Relaxed structures from a DFT study of interstitial Ni at the C core of the basal 30° Shockley partial in SiC (P63mc)

They can include metastable forms and reference structures, such as a clean host or a free molecule. Learned potentials proposed many of the starting structures, and made any amorphous part.

The host after the guest has left (448 C and 448 Si atoms), relaxed in r2SCAN:
896
Lattice="19.1785 -20.1684 -0.681 18.2296 20.1684 0.7312 0 0 12.3107" pbc="T T T"
C 15.334 -0.342 0.04
C 19.045 -2.836 0.145
Si 20.81 -2.2 0.12
C 17.275 -17.959 0.194
Si 20.846 -17.334 0.2
C 20.895 -5.353 0.234
Si 19.103 -4.731 0.221
C 24.429 -2.798 0.175
Si 15.47 -2.228 0.182
Si 26.206 -2.135 0.189
C 15.554 -15.438 0.285
C 20.892 -15.443 0.251
Si 19.117 -14.811 0.26
C 19.143 -12.916 0.29
C 24.499 -12.921 0.312
Si 15.586 -12.294 0.324
Si 20.926 -12.29 0.29
C 15.594 -10.41 0.323
C 20.933 -10.398 0.299
Si 17.37 -9.776 0.3
Si 22.713 -9.759 0.319
C 17.362 -7.883 0.28
C 22.706 -7.858 0.312
Si 15.582 -7.267 0.298
Si 20.918 -7.244 0.278
C 15.56 -5.381 0.269
Si 13.778 -4.763 0.32
Si 24.472 -4.693 0.27
C 13.72 -2.861 0.291
C 13.807 -12.909 0.364
Si 26.285 -12.297 0.356
C 10.258 -10.395 0.432
C 26.286 -10.394 0.379
Si 12.038 -9.782 0.378
Si 28.069 -9.761 0.443
C 12.037 -7.902 0.361
Si 10.258 -7.294 0.426
Si 26.284 -7.206 0.386
C 10.262 -5.425 0.444
C 26.28 -5.295 0.352
C 28.066 -7.85 0.471
Si 8.505 -4.772 0.533
Si 29.898 -4.696 0.54
Si 10.334 -2.335 0.531
C 31.677 -5.349 0.594
C 8.539 -2.877 0.606
C 29.943 -2.8 0.601
C 3.246 -2.838 0.682
Si 5.03 -2.213 0.677
Si 31.758 -2.191 0.69
C 10.725 -0.507 0.799
C 5.123 -0.319 0.773
C 31.883 -0.297 0.838
Si 3.359 0.315 0.789
Si 35.43 0.32 0.842
Si 8.832 0.26 0.881
Si 30.144 0.343 0.909
C 3.441 2.204 0.881
C 8.867 2.147 1.016
C 30.202 2.241 1.024
Si 7.061 2.796 0.953
Si 33.743 2.842 0.962
C 7.089 4.695 0.998
Si 5.303 5.343 0.967
Si 28.478 2.969 1.139
Si 10.68 5.3 1.106
Si 32.018 5.37 1.069
C 10.683 7.216 1.113
C 12.459 4.633 1.203
C 28.489 4.824 1.161
Si 26.707 5.418 1.237
C 26.707 7.295 1.231
Si 12.465 7.853 1.187
Si 28.487 7.9 1.173
C 12.463 9.754 1.204
Si 24.929 10.402 1.232
C 24.936 12.286 1.234
Si 12.474 12.925 1.243
C 24.992 2.252 1.308
Si 12.445 2.698 1.259
C 17.852 4.72 1.335
C 23.177 4.752 1.312
Si 16.062 5.34 1.298
Si 21.398 5.372 1.329
C 16.046 7.239 1.263
C 21.381 7.264 1.3
Si 17.823 7.873 1.29
Si 23.152 7.897 1.28
C 17.817 9.763 1.285
C 23.151 9.778 1.267
Si 14.247 10.389 1.252
Si 19.597 10.399 1.29
C 14.255 12.291 1.278
C 19.607 12.293 1.304
Si 17.831 12.915 1.31
Si 23.167 12.915 1.28
C 17.861 14.806 1.345
C 23.19 14.8 1.317
Si 16.088 15.439 1.341
Si 25.067 0.353 1.427
C 14.267 2.153 1.364
C 19.687 2.213 1.408
Si 17.895 2.83 1.398
Si 23.216 2.864 1.36
Si 21.425 15.436 1.35
C 16.142 17.335 1.404
Si 17.935 17.965 1.425
C 18.029 -0.329 1.541
C 23.334 -0.297 1.512
Si 14.28 0.263 1.492
Si 19.783 0.317 1.512
C 18.015 19.86 1.504
C 19.939 -17.959 1.724
Si 18.173 -17.331 1.741
C 16.383 -2.855 1.718
C 21.726 -2.822 1.681
Si 18.138 -2.216 1.668
Si 23.497 -2.18 1.678
C 12.318 -0.501 1.733
C 18.218 -15.441 1.794
Si 16.448 -14.809 1.824
Si 21.793 -14.812 1.799
C 21.818 -12.914 1.828
Si 18.253 -12.293 1.833
Si 23.605 -12.289 1.849
C 18.261 -10.405 1.837
Si 20.039 -9.769 1.835
C 14.703 -7.899 1.847
C 20.031 -7.873 1.819
Si 18.248 -7.257 1.812
C 18.224 -5.369 1.773
C 23.58 -5.332 1.812
Si 16.439 -4.748 1.787
Si 21.78 -4.717 1.766
C 27.207 -2.718 1.809
C 16.472 -12.917 1.854
Si 12.924 -12.282 1.915
C 12.929 -10.406 1.909
C 23.609 -10.392 1.865
Si 14.707 -9.784 1.867
Si 25.392 -9.753 1.909
C 25.387 -7.842 1.914
Si 12.924 -7.294 1.89
Si 23.596 -7.227 1.855
C 12.91 -5.42 1.879
Si 27.192 -4.651 1.897
Si 12.783 -2.326 1.861
Si 9.365 -9.781 1.98
C 9.366 -7.906 1.974
Si 7.596 -7.277 2.036
Si 28.966 -7.22 2.028
C 28.977 -5.314 2.046
Si 11.122 -4.847 1.998
C 7.609 -5.399 2.068
Si 5.85 -4.747 2.128
C 11.081 -3.003 2.069
Si 29.054 -2.158 2.141
Si 32.587 -4.721 2.158
C 5.89 -2.853 2.197
C 32.639 -2.824 2.228
Si 7.673 -2.251 2.178
Si 2.365 -2.206 2.23
Si 34.44 -2.201 2.27
C 7.795 -0.355 2.309
C 2.441 -0.31 2.305
Si 0.682 0.319 2.323
Si 6.024 0.299 2.327
Si 27.633 0.548 2.342
C 34.528 -0.306 2.369
Si 32.767 0.328 2.403
Si 4.348 2.827 2.439
C 29.274 -0.293 2.453
C 6.127 2.187 2.459
C 32.848 2.217 2.496
C 4.394 4.719 2.491
Si 9.774 2.748 2.629
Si 31.093 2.858 2.565
C 9.783 4.661 2.624
C 31.125 4.747 2.613
Si 7.995 5.321 2.56
C 8.003 7.232 2.58
Si 9.789 7.856 2.643
C 27.616 2.367 2.701
Si 29.369 5.414 2.693
C 13.364 7.215 2.732
C 29.376 7.291 2.704
C 9.785 9.761 2.671
Si 11.569 10.396 2.734
Si 25.847 2.916 2.818
C 15.169 4.692 2.826
C 25.824 4.789 2.793
Si 13.371 5.301 2.751
Si 24.05 5.396 2.837
C 18.717 7.252 2.834
C 24.04 7.281 2.817
Si 15.145 7.857 2.789
Si 20.49 7.883 2.836
Si 25.815 7.901 2.777
C 15.141 9.754 2.795
C 20.486 9.77 2.827
C 25.815 9.775 2.763
Si 16.924 10.391 2.822
Si 22.264 10.404 2.811
C 11.57 12.303 2.766
C 16.934 12.29 2.842
C 22.274 12.294 2.819
Si 15.156 12.916 2.827
Si 20.501 12.917 2.845
C 11.575 2.106 2.857
C 17.003 2.194 2.938
C 22.346 2.229 2.916
Si 15.197 2.798 2.898
Si 20.564 2.845 2.932
C 20.519 4.734 2.876
Si 18.737 5.357 2.867
C 15.184 14.808 2.863
C 20.527 14.804 2.88
Si 18.759 15.437 2.894
C 26.049 -0.247 2.981
Si 17.09 0.299 3.033
Si 22.434 0.334 3.03
C 18.809 17.332 2.954
C 15.31 -0.354 3.051
C 20.685 -0.313 3.068
C 19.045 -2.837 3.22
Si 15.473 -2.238 3.238
Si 20.808 -2.2 3.197
C 17.275 -17.958 3.271
Si 20.839 -17.331 3.277
C 20.889 -15.44 3.328
Si 19.114 -14.81 3.338
C 15.569 -5.392 3.344
C 20.895 -5.354 3.313
Si 19.103 -4.732 3.298
Si 24.478 -4.687 3.348
C 24.445 -2.785 3.251
Si 26.234 -2.116 3.272
Si 11.697 0.22 3.324
C 15.555 -15.437 3.362
C 13.807 -12.909 3.443
C 19.141 -12.915 3.368
C 24.498 -12.917 3.39
Si 15.586 -12.295 3.402
Si 20.925 -12.289 3.368
Si 26.287 -12.3 3.433
C 15.595 -10.413 3.401
C 20.932 -10.398 3.377
Si 17.371 -9.778 3.378
Si 22.713 -9.76 3.397
C 12.036 -7.911 3.442
C 17.366 -7.887 3.358
C 22.705 -7.86 3.389
Si 15.587 -7.275 3.375
Si 20.918 -7.244 3.356
C 26.283 -5.295 3.428
Si 13.787 -4.791 3.397
C 13.745 -2.906 3.353
C 10.255 -10.397 3.512
C 26.286 -10.396 3.456
Si 12.038 -9.788 3.457
Si 28.07 -9.761 3.52
C 28.067 -7.85 3.547
Si 10.251 -7.317 3.511
Si 26.285 -7.206 3.462
C 10.243 -5.462 3.538
Si 8.481 -4.806 3.617
Si 29.897 -4.698 3.622
C 31.676 -5.348 3.672
C 8.474 -2.932 3.696
C 29.94 -2.802 3.691
Si 10.23 -2.358 3.657
C 3.23 -2.842 3.756
Si 5.008 -2.217 3.751
Si 31.754 -2.187 3.774
C 5.08 -0.321 3.831
C 31.864 -0.293 3.934
Si 3.332 0.316 3.856
Si 8.574 0.262 3.921
Si 35.432 0.32 3.92
Si 30.104 0.351 4.004
C 3.43 2.207 3.957
Si 7.033 2.812 4.035
Si 33.743 2.843 4.039
Si 5.297 5.35 4.045
C 8.807 2.144 4.098
C 30.205 2.239 4.108
C 7.079 4.704 4.077
Si 32.019 5.37 4.146
C 10.184 -0.531 4.225
Si 28.472 2.925 4.225
C 28.484 4.8 4.243
Si 10.693 5.307 4.184
C 10.686 7.219 4.19
C 12.492 4.684 4.293
Si 26.709 5.412 4.315
C 16.045 7.238 4.337
C 26.707 7.291 4.309
Si 12.47 7.852 4.26
Si 28.485 7.9 4.252
C 12.465 9.754 4.279
C 23.149 9.776 4.345
Si 14.249 10.389 4.328
Si 24.928 10.399 4.311
C 24.934 12.282 4.313
Si 12.475 12.925 4.32
C 24.991 2.261 4.382
Si 12.524 2.789 4.367
Si 23.216 2.865 4.434
C 17.852 4.718 4.408
C 23.176 4.752 4.389
Si 16.063 5.338 4.368
Si 21.398 5.371 4.405
C 21.38 7.264 4.377
Si 17.822 7.872 4.365
Si 23.151 7.896 4.357
C 17.817 9.763 4.362
Si 19.597 10.398 4.368
C 14.256 12.291 4.355
C 19.608 12.293 4.382
Si 17.832 12.915 4.387
Si 23.164 12.91 4.357
C 17.861 14.805 4.422
C 23.183 14.794 4.393
Si 16.089 15.439 4.418
Si 21.419 15.433 4.427
Si 25.105 0.37 4.487
C 14.341 2.182 4.454
C 19.688 2.212 4.482
Si 17.897 2.828 4.47
C 16.143 17.334 4.481
Si 17.934 17.964 4.503
C 18.014 -0.325 4.605
C 23.354 -0.288 4.572
Si 14.508 0.286 4.612
Si 19.776 0.317 4.581
C 18.014 19.86 4.582
Si 18.136 -2.213 4.741
Si 23.501 -2.173 4.75
C 12.83 -0.385 4.716
C 19.937 -17.959 4.803
Si 18.171 -17.331 4.82
Si 21.782 -4.715 4.842
C 16.382 -2.851 4.789
C 21.729 -2.819 4.756
C 18.217 -15.441 4.872
Si 16.447 -14.809 4.902
Si 21.789 -14.808 4.877
C 16.471 -12.917 4.933
C 21.816 -12.911 4.906
Si 18.252 -12.293 4.912
Si 23.604 -12.288 4.927
C 18.261 -10.405 4.916
C 23.609 -10.391 4.943
Si 14.709 -9.787 4.946
Si 20.039 -9.769 4.913
C 14.709 -7.905 4.925
C 20.031 -7.873 4.897
Si 18.248 -7.257 4.89
Si 23.597 -7.227 4.931
C 18.224 -5.368 4.851
C 23.581 -5.332 4.886
Si 16.439 -4.746 4.863
C 27.198 -2.728 4.89
Si 12.872 -2.279 4.888
Si 12.925 -12.282 4.993
C 12.93 -10.406 4.989
Si 25.393 -9.753 4.986
C 25.388 -7.842 4.991
Si 12.932 -7.304 4.968
C 12.93 -5.44 4.956
Si 11.157 -4.858 5.048
Si 27.189 -4.654 4.976
Si 9.364 -9.782 5.065
C 9.363 -7.908 5.064
Si 7.591 -7.283 5.121
Si 28.966 -7.221 5.105
C 28.975 -5.318 5.125
C 11.171 -3.027 5.074
C 7.594 -5.41 5.156
Si 5.836 -4.755 5.207
Si 32.589 -4.722 5.235
Si 7.607 -2.252 5.246
Si 29.024 -2.147 5.22
C 5.85 -2.868 5.275
C 32.644 -2.827 5.304
Si 2.364 -2.206 5.312
Si 34.443 -2.201 5.347
C 7.606 -0.357 5.365
C 2.442 -0.311 5.391
C 34.537 -0.306 5.446
Si 0.681 0.319 5.405
Si 5.925 0.308 5.408
C 29.162 -0.262 5.514
Si 32.78 0.329 5.473
C 6.099 2.196 5.537
Si 4.333 2.838 5.518
C 32.852 2.219 5.574
Si 31.098 2.861 5.639
C 4.387 4.726 5.568
Si 8 5.32 5.633
Si 9.795 2.747 5.679
C 9.793 4.661 5.693
C 31.127 4.748 5.691
C 8.006 7.231 5.657
Si 9.79 7.859 5.72
C 9.786 9.763 5.748
C 27.587 2.371 5.775
Si 13.39 5.333 5.838
Si 29.371 5.416 5.762
C 13.371 7.234 5.814
C 29.377 7.292 5.78
C 25.813 9.775 5.842
Si 11.57 10.396 5.811
C 11.571 12.303 5.843
C 10.242 -0.523 5.941
C 11.635 2.154 5.901
Si 25.832 2.927 5.893
C 15.183 4.712 5.913
C 25.817 4.796 5.873
Si 18.736 5.356 5.943
Si 24.045 5.398 5.915
C 18.716 7.252 5.911
C 24.038 7.282 5.895
Si 15.151 7.865 5.867
Si 20.49 7.883 5.914
Si 25.814 7.9 5.854
C 15.144 9.759 5.872
C 20.486 9.77 5.905
Si 16.926 10.394 5.9
Si 22.263 10.403 5.89
C 16.936 12.291 5.92
C 22.274 12.293 5.899
Si 15.157 12.916 5.905
Si 20.501 12.916 5.924
C 15.186 14.808 5.941
C 25.942 -0.283 6.037
C 17.03 2.204 6.025
C 22.349 2.229 5.993
Si 15.233 2.822 5.984
Si 20.566 2.844 6.009
C 20.519 4.733 5.953
C 20.527 14.804 5.96
Si 18.759 15.437 5.973
C 18.808 17.332 6.034
C 20.691 -0.311 6.14
Si 11.877 0.263 6.148
Si 17.144 0.308 6.144
Si 22.444 0.335 6.096
Si 27.587 0.552 6.136
C 15.408 -0.337 6.18
C 19.046 -2.834 6.296
C 24.428 -2.797 6.33
Si 15.499 -2.227 6.326
Si 20.81 -2.199 6.272
Si 26.205 -2.135 6.344
C 17.275 -17.958 6.351
Si 20.837 -17.33 6.356
C 15.554 -15.438 6.442
C 20.887 -15.44 6.406
Si 19.114 -14.809 6.416
C 19.141 -12.914 6.446
Si 20.925 -12.288 6.446
C 17.365 -7.885 6.437
Si 20.918 -7.243 6.434
C 15.569 -5.385 6.423
C 20.896 -5.353 6.389
Si 19.104 -4.73 6.375
Si 24.471 -4.693 6.426
C 13.758 -2.881 6.423
C 13.807 -12.909 6.522
C 24.5 -12.92 6.467
Si 15.586 -12.293 6.481
C 15.594 -10.41 6.482
C 20.932 -10.397 6.455
C 26.287 -10.395 6.533
Si 12.037 -9.783 6.537
Si 17.371 -9.777 6.456
Si 22.713 -9.759 6.475
C 12.034 -7.902 6.52
C 22.706 -7.858 6.467
Si 15.586 -7.269 6.453
Si 26.284 -7.206 6.541
C 26.28 -5.295 6.507
Si 13.79 -4.77 6.469
Si 10.26 -2.322 6.538
C 10.257 -10.398 6.592
Si 28.07 -9.76 6.597
C 28.067 -7.849 6.626
Si 10.255 -7.292 6.591
C 10.254 -5.421 6.606
C 31.677 -5.348 6.749
Si 8.487 -4.784 6.681
Si 29.898 -4.696 6.695
C 8.497 -2.905 6.733
C 3.23 -2.842 6.841
C 29.943 -2.8 6.756
Si 5.007 -2.216 6.837
Si 31.759 -2.191 6.845
Si 8.67 0.25 6.799
C 5.072 -0.322 6.94
C 31.884 -0.297 6.993
Si 3.329 0.317 6.954
Si 35.431 0.32 7.001
C 3.426 2.208 7.038
Si 30.144 0.343 7.064
C 8.848 2.125 7.144
Si 7.049 2.797 7.098
Si 33.743 2.842 7.118
C 7.088 4.695 7.149
Si 5.301 5.345 7.12
C 30.202 2.241 7.179
Si 32.018 5.37 7.225
Si 7.109 7.869 7.19
Si 28.478 2.969 7.294
C 28.488 4.824 7.317
Si 10.696 5.311 7.258
C 10.688 7.224 7.266
Si 12.471 7.86 7.34
Si 28.487 7.899 7.331
Si 12.537 2.813 7.431
C 12.498 4.703 7.368
Si 26.707 5.418 7.392
C 16.048 7.246 7.418
C 26.706 7.295 7.387
Si 17.825 7.875 7.445
Si 23.15 7.896 7.436
C 12.465 9.759 7.358
C 17.819 9.765 7.441
C 23.149 9.777 7.424
Si 14.25 10.392 7.406
Si 19.598 10.399 7.446
Si 24.927 10.399 7.392
C 14.256 12.293 7.433
C 24.932 12.282 7.398
Si 12.475 12.925 7.398
Si 23.163 12.91 7.439
C 14.348 2.194 7.527
C 24.99 2.252 7.463
Si 23.214 2.864 7.516
C 17.857 4.724 7.49
C 23.175 4.752 7.468
Si 16.07 5.349 7.453
Si 21.396 5.371 7.484
C 21.379 7.263 7.456
C 19.609 12.294 7.461
Si 17.833 12.916 7.466
C 17.861 14.806 7.502
C 23.183 14.794 7.478
Si 16.089 15.439 7.497
Si 21.419 15.433 7.508
Si 25.065 0.353 7.582
C 19.697 2.215 7.564
Si 17.909 2.835 7.555
C 16.143 17.335 7.561
Si 17.935 17.965 7.584
C 12.743 -0.363 7.713
C 18.051 -0.322 7.7
C 23.331 -0.296 7.667
Si 14.491 0.301 7.683
Si 19.797 0.32 7.668
C 18.017 19.86 7.666
C 21.723 -2.821 7.837
Si 18.147 -2.21 7.824
Si 23.495 -2.18 7.833
C 19.94 -17.959 7.884
Si 18.173 -17.331 7.899
C 18.226 -5.367 7.928
Si 16.443 -4.743 7.942
Si 21.779 -4.716 7.922
C 16.394 -2.849 7.873
Si 12.855 -2.245 7.944
C 18.219 -15.442 7.95
Si 16.449 -14.809 7.98
Si 21.793 -14.812 7.953
C 16.473 -12.917 8.011
C 21.818 -12.913 7.982
Si 18.253 -12.292 7.99
Si 23.604 -12.288 8.003
C 18.261 -10.405 7.994
C 23.609 -10.391 8.02
Si 14.704 -9.777 8.023
Si 20.039 -9.768 7.991
C 14.697 -7.887 8.002
C 20.031 -7.872 7.975
Si 12.917 -7.271 8.043
Si 18.249 -7.255 7.968
Si 23.596 -7.226 8.01
C 12.902 -5.386 8.028
C 23.58 -5.331 7.967
C 27.206 -2.718 7.965
Si 12.924 -12.28 8.072
C 12.929 -10.402 8.067
Si 9.366 -9.775 8.14
Si 25.392 -9.753 8.062
C 9.367 -7.896 8.137
C 25.387 -7.842 8.069
Si 11.128 -4.753 8.12
Si 27.191 -4.651 8.053
C 11.097 -2.833 8.135
Si 7.596 -7.269 8.197
Si 28.966 -7.219 8.183
C 7.611 -5.389 8.232
C 28.977 -5.314 8.202
Si 5.851 -4.743 8.284
Si 32.587 -4.721 8.314
C 5.894 -2.851 8.348
Si 7.678 -2.24 8.311
Si 29.053 -2.158 8.296
C 32.639 -2.824 8.384
Si 2.369 -2.205 8.395
Si 34.44 -2.201 8.426
C 7.812 -0.349 8.396
C 2.449 -0.311 8.482
C 34.528 -0.306 8.527
Si 0.687 0.319 8.49
Si 6.036 0.298 8.461
Si 27.632 0.548 8.497
C 29.273 -0.293 8.608
Si 32.767 0.328 8.559
C 6.125 2.188 8.606
Si 4.347 2.827 8.59
C 4.393 4.72 8.643
C 32.848 2.217 8.652
Si 9.787 2.746 8.744
Si 31.093 2.858 8.721
Si 7.998 5.322 8.708
C 8.005 7.233 8.734
C 9.79 4.663 8.763
C 31.125 4.747 8.769
Si 29.369 5.414 8.849
Si 9.789 7.861 8.796
C 9.786 9.764 8.825
C 11.633 2.17 8.941
C 27.616 2.367 8.856
C 25.823 4.79 8.949
Si 13.389 5.342 8.917
C 13.371 7.24 8.893
C 29.377 7.291 8.861
Si 15.152 7.868 8.947
Si 25.816 7.903 8.933
C 25.816 9.778 8.921
Si 11.57 10.397 8.89
C 11.571 12.304 8.921
Si 25.846 2.916 8.973
C 15.182 4.717 8.991
C 20.519 4.735 9.035
Si 18.736 5.359 9.026
Si 24.049 5.396 8.992
C 18.716 7.254 8.991
C 24.04 7.281 8.972
Si 20.49 7.884 8.993
C 15.145 9.761 8.951
C 20.486 9.771 8.983
Si 16.927 10.395 8.978
Si 22.263 10.404 8.969
C 16.936 12.292 8.998
C 22.273 12.294 8.98
Si 15.156 12.916 8.983
Si 20.501 12.917 9.003
C 15.184 14.809 9.019
C 20.528 14.805 9.041
C 26.047 -0.247 9.136
C 17.027 2.206 9.103
C 22.346 2.23 9.074
Si 15.23 2.827 9.065
Si 20.565 2.846 9.092
Si 18.76 15.438 9.053
C 18.812 17.333 9.115
C 15.399 -0.332 9.245
C 20.686 -0.311 9.232
Si 11.868 0.288 9.178
Si 17.141 0.31 9.215
Si 22.435 0.335 9.189
C 17.276 -17.958 9.428
Si 20.849 -17.335 9.434
C 19.044 -2.834 9.382
C 24.444 -2.785 9.407
Si 15.492 -2.222 9.399
Si 20.808 -2.198 9.356
Si 26.233 -2.116 9.428
C 15.555 -15.438 9.518
C 20.894 -15.444 9.484
Si 19.118 -14.812 9.494
C 19.143 -12.916 9.523
C 24.496 -12.916 9.544
Si 20.926 -12.29 9.523
C 20.933 -10.398 9.533
Si 17.37 -9.775 9.533
C 17.363 -7.883 9.513
C 22.705 -7.859 9.545
Si 15.584 -7.265 9.53
Si 20.917 -7.243 9.512
C 15.566 -5.382 9.498
C 20.894 -5.353 9.469
Si 13.789 -4.76 9.542
Si 19.102 -4.729 9.456
Si 24.477 -4.687 9.503
C 13.75 -2.874 9.486
C 13.808 -12.908 9.598
Si 15.586 -12.292 9.557
Si 26.285 -12.296 9.586
C 15.594 -10.407 9.556
C 26.286 -10.394 9.61
Si 12.037 -9.776 9.612
Si 22.713 -9.76 9.553
C 12.036 -7.892 9.596
Si 26.285 -7.206 9.618
C 26.282 -5.295 9.583
C 10.258 -10.392 9.667
Si 28.07 -9.761 9.675
C 28.067 -7.849 9.703
Si 10.26 -7.276 9.658
C 10.263 -5.397 9.674
C 31.676 -5.348 9.828
Si 8.503 -4.758 9.764
Si 29.896 -4.698 9.777
C 8.524 -2.869 9.833
C 29.939 -2.801 9.846
Si 10.279 -2.229 9.767
C 3.251 -2.836 9.917
Si 5.042 -2.213 9.912
Si 31.753 -2.187 9.93
C 5.16 -0.319 10.011
C 10.35 -0.349 9.992
Si 3.378 0.313 10.027
Si 8.668 0.302 9.996
C 31.863 -0.294 10.089
Si 35.432 0.32 10.077
C 3.446 2.203 10.115
Si 30.103 0.351 10.159
C 8.81 2.18 10.22
Si 7.038 2.821 10.172
Si 33.744 2.843 10.195
C 7.077 4.712 10.226
Si 5.297 5.352 10.196
C 30.204 2.239 10.263
Si 10.687 5.315 10.333
Si 32.02 5.371 10.302
C 10.684 7.225 10.343
Si 28.472 2.925 10.38
C 12.489 4.706 10.439
C 28.484 4.8 10.398
Si 12.469 7.856 10.421
Si 28.487 7.904 10.407
C 12.464 9.757 10.438
C 24.991 2.261 10.538
Si 12.513 2.822 10.485
C 23.176 4.753 10.546
Si 16.063 5.345 10.536
Si 26.709 5.413 10.47
C 16.045 7.243 10.499
C 21.381 7.265 10.533
C 26.708 7.293 10.464
Si 17.823 7.874 10.524
Si 23.152 7.897 10.513
C 17.817 9.764 10.519
C 23.151 9.778 10.501
Si 14.249 10.391 10.485
Si 19.597 10.399 10.524
Si 24.929 10.404 10.468
C 14.255 12.292 10.511
C 19.608 12.293 10.539
C 24.936 12.289 10.472
Si 12.474 12.925 10.476
Si 17.832 12.916 10.544
Si 23.167 12.916 10.515
Si 25.106 0.37 10.644
C 14.33 2.199 10.601
C 19.688 2.214 10.646
Si 17.898 2.832 10.638
Si 23.216 2.865 10.592
C 17.852 4.722 10.572
Si 21.398 5.372 10.562
C 17.861 14.806 10.58
C 23.191 14.802 10.554
Si 16.089 15.439 10.575
Si 21.427 15.438 10.585
C 16.143 17.334 10.638
C 23.354 -0.288 10.73
Si 17.935 17.965 10.661
C 18.016 19.859 10.743
C 12.83 -0.373 10.75
C 18.019 -0.322 10.79
Si 14.503 0.305 10.764
Si 19.779 0.319 10.753
C 21.729 -2.819 10.913
Si 18.133 -2.211 10.907
Si 23.501 -2.172 10.906
C 19.944 -17.961 10.959
Si 18.175 -17.332 10.975
C 18.22 -15.443 11.028
Si 21.795 -14.813 11.033
Si 18.246 -7.255 11.045
C 18.221 -5.366 11.007
C 23.581 -5.332 11.041
Si 16.435 -4.742 11.022
Si 21.782 -4.715 10.999
C 16.374 -2.846 10.958
C 27.198 -2.728 11.046
Si 12.872 -2.244 11.027
Si 16.449 -14.809 11.057
C 16.473 -12.916 11.087
C 21.819 -12.914 11.061
Si 12.925 -12.279 11.147
Si 18.253 -12.293 11.067
Si 23.605 -12.289 11.082
C 12.93 -10.402 11.141
C 18.261 -10.405 11.071
C 23.609 -10.392 11.098
Si 14.706 -9.779 11.1
Si 20.039 -9.769 11.068
Si 25.392 -9.753 11.141
C 14.703 -7.893 11.079
C 20.029 -7.872 11.053
C 25.388 -7.841 11.147
Si 12.927 -7.28 11.122
Si 23.597 -7.227 11.086
C 12.921 -5.404 11.106
Si 27.189 -4.654 11.131
Si 9.367 -9.772 11.213
C 9.37 -7.892 11.205
Si 11.151 -4.796 11.203
C 11.15 -2.931 11.239
Si 7.599 -7.265 11.271
Si 28.966 -7.221 11.261
C 7.616 -5.383 11.306
C 28.975 -5.318 11.28
Si 5.857 -4.739 11.363
Si 32.588 -4.722 11.39
C 5.905 -2.845 11.435
Si 7.689 -2.225 11.41
Si 29.024 -2.147 11.375
C 32.643 -2.827 11.459
Si 2.375 -2.205 11.467
Si 34.442 -2.201 11.502
C 2.462 -0.31 11.545
C 7.853 -0.336 11.575
C 34.534 -0.307 11.601
Si 0.693 0.318 11.56
Si 6.068 0.303 11.588
Si 11.357 0.275 11.607
Si 32.779 0.329 11.628
C 29.162 -0.262 11.669
C 6.138 2.192 11.693
C 32.851 2.219 11.729
Si 4.356 2.826 11.674
C 4.396 4.719 11.723
Si 9.747 2.792 11.809
Si 31.097 2.861 11.794
C 9.769 4.687 11.844
C 31.127 4.748 11.846
Si 7.986 5.334 11.787
C 7.999 7.239 11.813
C 11.532 2.145 11.932
C 27.588 2.371 11.93
Si 29.371 5.417 11.917
C 29.377 7.293 11.934
Si 9.787 7.858 11.876
C 9.785 9.762 11.904
Si 25.833 2.927 12.048
C 25.818 4.796 12.028
Si 13.372 5.314 12.003
C 13.364 7.223 11.976
C 24.04 7.284 12.05
Si 15.146 7.861 12.027
Si 25.817 7.904 12.009
C 15.141 9.756 12.029
C 25.817 9.779 11.996
Si 11.569 10.396 11.968
Si 22.264 10.405 12.045
C 11.57 12.303 11.999
Si 15.198 2.811 12.145
C 15.169 4.703 12.075
C 20.52 4.734 12.111
Si 18.737 5.358 12.103
Si 24.047 5.4 12.07
C 18.717 7.253 12.069
Si 20.491 7.884 12.07
C 20.487 9.771 12.061
Si 16.924 10.392 12.055
C 16.934 12.29 12.075
C 22.274 12.295 12.054
Si 15.156 12.915 12.061
Si 20.502 12.918 12.079
C 15.185 14.808 12.096
C 20.53 14.807 12.116
Si 18.761 15.439 12.129
C 25.943 -0.284 12.193
C 17.003 2.2 12.185
C 22.349 2.229 12.151
Si 20.566 2.845 12.169
C 18.815 17.334 12.189
C 20.693 -0.312 12.304
Si 17.101 0.306 12.315
Si 22.446 0.335 12.256
Si 27.588 0.552 12.292
